Relaxed surfaces of Pd13Al2 (C2/m)

Miller indices refer to the conventional cell with roughly a = 19.4 Å, b = 3.9 Å, c = 6.2 Å, beta = 108.4°. A slab's termination, or an adsorbate's site, needn't be the most stable one. Unless it was free, the lattice is the bulk crystal's, which may come from another functional.

A (511) slab (10 Al and 65 Pd atoms), relaxed in r2SCAN:
75
Lattice="7.2651 0 0 2.7068 13.4956 0 0 0 23.327" pbc="T T F"
Pd 4.61 3.326 7.134
Pd 7.87 6.838 7.135
Pd 3.663 10.521 7.147
Pd 4.199 13.16 7.141
Pd 4.183 0.546 7.157
Pd 6.745 1.487 7.175
Pd 2.052 2.418 7.181
Pd 7.314 4.181 7.169
Pd 5.189 5.965 7.167
Pd 3.147 7.741 7.166
Pd 5.784 8.712 7.234
Pd 8.364 9.622 7.161
Pd 6.345 11.378 7.187
Al 2.633 5.105 7.375
Al 8.919 12.289 7.386
Pd 2.537 0.885 9.406
Pd 5.211 1.766 9.417
Al 7.774 2.671 9.351
Pd 3.091 3.556 9.422
Pd 5.743 4.429 9.41
Pd 8.308 5.337 9.413
Pd 6.242 7.18 9.434
Pd 8.817 8.09 9.407
Al 6.805 9.864 9.36
Pd 9.369 10.75 9.407
Pd 4.779 11.634 9.43
Pd 9.944 13.479 9.425
Pd 3.663 6.282 9.468
Pd 4.219 8.962 9.452
Pd 7.34 12.567 9.454
Al 5.666 0.244 11.631
Pd 1.004 1.169 11.638
Pd 6.239 2.934 11.624
Pd 7.273 8.363 11.617
Pd 3.68 2.001 11.66
Pd 1.551 3.851 11.663
Pd 4.128 4.769 11.703
Pd 6.687 5.702 11.667
Pd 2.098 6.534 11.689
Al 4.701 7.459 11.696
Pd 2.681 9.215 11.675
Pd 5.258 10.152 11.673
Pd 7.816 11.046 11.654
Pd 3.128 11.984 11.652
Pd 5.801 12.836 11.709
Pd 4.125 0.523 13.893
Pd 6.704 1.421 13.859
Pd 2.059 2.366 13.914
Pd 4.624 3.273 13.917
Pd 7.276 4.147 13.905
Pd 5.157 5.937 13.91
Pd 7.83 6.818 13.921
Pd 3.131 7.719 13.902
Pd 5.734 8.632 13.873
Pd 8.295 9.564 13.897
Pd 3.706 10.448 13.92
Pd 8.856 12.236 13.875
Pd 4.257 13.108 13.92
Al 2.593 5.032 13.976
Al 6.27 11.334 13.967
Al 4.155 8.909 15.941
Al 7.734 2.598 15.952
Pd 8.315 5.285 16.146
Pd 6.729 9.82 16.14
Pd 7.29 12.487 16.093
Pd 2.497 0.865 16.192
Pd 5.178 1.738 16.16
Pd 3.053 3.522 16.158
Pd 5.757 4.377 16.193
Pd 3.623 6.216 16.152
Pd 6.185 7.157 16.17
Pd 8.875 8.038 16.186
Pd 2.146 10.678 16.18
Pd 4.71 11.576 16.166
Pd 9.927 13.457 16.161

A (51-2) slab (10 Al and 65 Pd atoms), relaxed in r2SCAN:
75
Lattice="9.9012 0 0 -0.3658 9.9264 0 0 0 23.336" pbc="T T F"
Pd 5.344 4.423 7.14
Pd 1.55 0.526 7.165
Pd 8.754 1.217 7.182
Pd 6.074 1.821 7.163
Pd 0.772 3.124 7.175
Pd 2.72 5.051 7.178
Pd -0.008 5.74 7.17
Pd 7.292 6.362 7.169
Pd 4.593 7.044 7.23
Pd 1.935 7.757 7.175
Pd 9.148 8.372 7.221
Pd 6.485 9.101 7.182
Pd 3.82 9.79 7.166
Al 3.432 2.427 7.387
Al 8.003 3.766 7.398
Al 8.782 6.888 9.341
Pd 3.076 0.94 9.413
Pd 7.625 2.266 9.43
Pd 4.959 2.949 9.404
Pd 2.318 3.603 9.423
Pd 9.523 4.274 9.43
Pd 6.841 4.924 9.416
Al 4.202 5.557 9.351
Pd 1.542 6.227 9.418
Pd 6.144 7.543 9.424
Pd 0.771 8.862 9.449
Pd 8.064 9.512 9.447
Pd 5.735 0.23 9.494
Pd 0.396 1.563 9.485
Pd 3.492 8.179 9.459
Pd 3.849 4.065 11.61
Pd 8.382 5.392 11.619
Pd 5.692 6.054 11.626
Pd 3.078 6.686 11.643
Pd 0.371 7.355 11.634
Pd 7.626 8.022 11.636
Al 0.017 0.069 11.658
Pd 7.275 0.712 11.7
Pd 4.629 1.38 11.701
Pd 1.922 2.049 11.693
Pd 9.209 2.68 11.71
Pd 6.519 3.342 11.717
Pd 1.151 4.669 11.726
Al 4.983 8.665 11.678
Pd 2.317 9.33 11.668
Pd 9.166 8.505 13.842
Pd 1.508 0.555 13.877
Pd 8.757 1.191 13.912
Pd 3.458 2.508 13.918
Pd 8.06 3.81 13.92
Pd 5.379 4.46 13.906
Pd 2.682 5.132 13.913
Pd 0.041 5.785 13.932
Pd 7.276 6.468 13.906
Pd 4.604 7.171 13.851
Pd 1.924 7.794 13.922
Pd 6.471 9.149 13.889
Pd 3.863 9.799 13.887
Al 6.119 1.846 13.995
Al 0.798 3.177 13.985
Al 6.898 4.968 15.938
Al 1.568 6.307 15.949
Pd 5.753 0.362 16.115
Pd 0.407 1.69 16.106
Pd 3.065 0.977 16.161
Pd 7.609 2.373 16.167
Pd 5.008 2.994 16.166
Pd 2.28 3.683 16.158
Pd 9.557 4.311 16.196
Pd 4.228 5.61 16.161
Pd 8.827 6.914 16.173
Pd 6.147 7.517 16.154
Pd 3.45 8.208 16.17
Pd 0.814 8.871 16.17
Pd 8.05 9.56 16.154

A (100) slab (8 Al and 52 Pd atoms), relaxed in r2SCAN:
60
Lattice="7.2651 0 0 3.0547 6.5917 0 0 0 32.6827" pbc="T T F"
Pd 0.429 0.274 7.649
Pd 7.49 3.035 7.845
Pd 5.903 5.52 7.845
Pd 2.766 1.767 8.323
Pd 8.526 5.446 8.253
Pd 5.545 1.497 8.868
Pd 3.689 4.402 8.868
Al 6.173 3.943 9.757
Al 1.104 0.705 9.856
Pd 8.763 3.336 10.161
Pd 6.711 6.548 10.161
Pd 9.377 5.99 10.736
Pd 4.111 2.626 10.821
Pd 6.722 1.999 11.413
Pd 4.64 5.259 11.413
Pd 2.061 1.316 12.093
Pd 7.234 4.62 12.064
Pd 4.636 0.628 12.667
Pd 2.519 3.942 12.667
Pd 0.026 0.016 13.266
Pd 5.197 3.319 13.286
Al 7.759 2.635 13.866
Al 5.653 5.932 13.866
Pd 3.105 1.983 14.507
Pd 8.251 5.27 14.505
Pd 5.752 1.35 15.091
Pd 3.643 4.651 15.091
Pd 1.064 0.679 15.674
Pd 6.221 3.974 15.692
Pd 3.655 0.018 16.341
Pd 1.553 3.309 16.341
Pd 4.144 2.647 17.009
Pd 9.306 5.944 16.991
Pd 6.721 1.976 17.592
Pd 4.619 5.267 17.592
Pd 2.103 1.343 18.176
Pd 7.277 4.648 18.177
Al 4.714 0.691 18.817
Al 2.609 3.986 18.817
Pd 0.011 0.007 19.397
Pd 5.182 3.31 19.416
Pd 7.836 2.698 20.016
Pd 5.743 5.976 20.016
Pd 3.146 2.01 20.59
Pd 8.294 5.298 20.618
Pd 5.751 1.327 21.269
Pd 3.622 4.659 21.269
Pd 1.096 0.7 21.862
Pd 6.15 3.928 21.947
Pd 8.816 3.37 22.522
Pd 6.764 6.582 22.522
Al 4.104 2.621 22.827
Al 9.354 5.975 22.926
Pd 6.928 1.83 23.815
Pd 4.573 5.516 23.815
Pd 2.442 1.56 24.36
Pd 7.001 4.472 24.429
Pd 4.983 0.292 24.838
Pd 2.36 4.398 24.838
Pd 4.778 3.052 25.034

A (010) slab (12 Al and 78 Pd atoms), relaxed in r2SCAN:
90
Lattice="6.1227 0 0 0.0564 18.4027 0 0 0 24.0571" pbc="T T F"
Pd 3.525 1.299 7.105
Pd 5.112 3.571 7.118
Pd 2.462 4.735 7.126
Pd 3.717 13.667 7.126
Pd 1.067 14.832 7.118
Pd 2.655 17.104 7.105
Pd 0 0 7.159
Pd 0.104 6.124 7.184
Pd 3.654 7.294 7.191
Pd 1.276 8.581 7.175
Pd 4.903 9.822 7.175
Pd 2.525 11.109 7.191
Pd 6.075 12.279 7.184
Al 1.248 2.406 7.394
Al 4.931 15.997 7.394
Al 1.877 6.705 8.99
Al 4.302 11.697 8.99
Pd 1.838 0.608 9.142
Pd 5.534 1.818 9.142
Pd 3.083 3.023 9.13
Pd 0.661 4.268 9.131
Pd 4.281 5.47 9.065
Pd 5.571 7.935 9.067
Pd 3.09 9.201 9.078
Pd 0.608 10.468 9.067
Pd 1.898 12.933 9.065
Pd 5.518 14.134 9.131
Pd 3.096 15.379 9.13
Pd 0.645 16.585 9.142
Pd 4.341 17.795 9.142
Pd 2.456 4.881 11.045
Pd 0.075 6.144 11.026
Pd 3.653 7.323 10.996
Pd 1.269 8.56 10.992
Pd 4.91 9.843 10.992
Pd 2.526 11.079 10.996
Pd 6.104 12.259 11.026
Pd 3.723 13.522 11.045
Pd 0 0 11.118
Pd 3.627 1.25 11.124
Al 1.24 2.439 11.062
Pd 4.974 3.657 11.084
Pd 1.205 14.746 11.084
Al 4.939 15.964 11.062
Pd 2.552 17.153 11.124
Pd 5.585 7.951 12.933
Pd 3.09 9.201 12.939
Pd 0.594 10.452 12.933
Pd 3.014 3.057 13.031
Pd 0.633 4.32 13.012
Pd 4.238 5.545 12.973
Al 1.849 6.763 12.995
Al 4.33 11.64 12.995
Pd 1.941 12.858 12.973
Pd 5.546 14.083 13.012
Pd 3.165 15.345 13.031
Pd 1.82 0.641 13.065
Pd 5.559 1.878 13.061
Pd 0.62 16.525 13.061
Pd 4.359 17.761 13.065
Pd 2.428 4.933 14.926
Pd 6.129 6.178 14.927
Pd 3.678 7.383 14.915
Pd 1.251 8.594 14.915
Pd 4.928 9.809 14.915
Pd 2.501 11.019 14.915
Pd 0.05 12.225 14.927
Pd 3.751 13.47 14.926
Pd 0 0 14.979
Pd 3.641 1.267 14.99
Pd 4.932 3.731 14.992
Pd 1.248 14.672 14.992
Pd 2.538 17.136 14.99
Al 1.212 2.496 15.067
Al 4.967 15.907 15.067
Al 1.841 6.796 16.663
Al 4.338 11.607 16.663
Pd 1.813 0.621 16.882
Pd 5.558 1.907 16.866
Pd 2.985 3.077 16.873
Pd 0.628 4.466 16.931
Pd 4.1 5.63 16.939
Pd 3.09 9.201 16.898
Pd 2.079 12.772 16.939
Pd 5.551 13.937 16.931
Pd 3.194 15.325 16.873
Pd 0.621 16.495 16.866
Pd 4.366 17.782 16.882
Pd 5.688 7.902 16.952
Pd 0.491 10.5 16.952
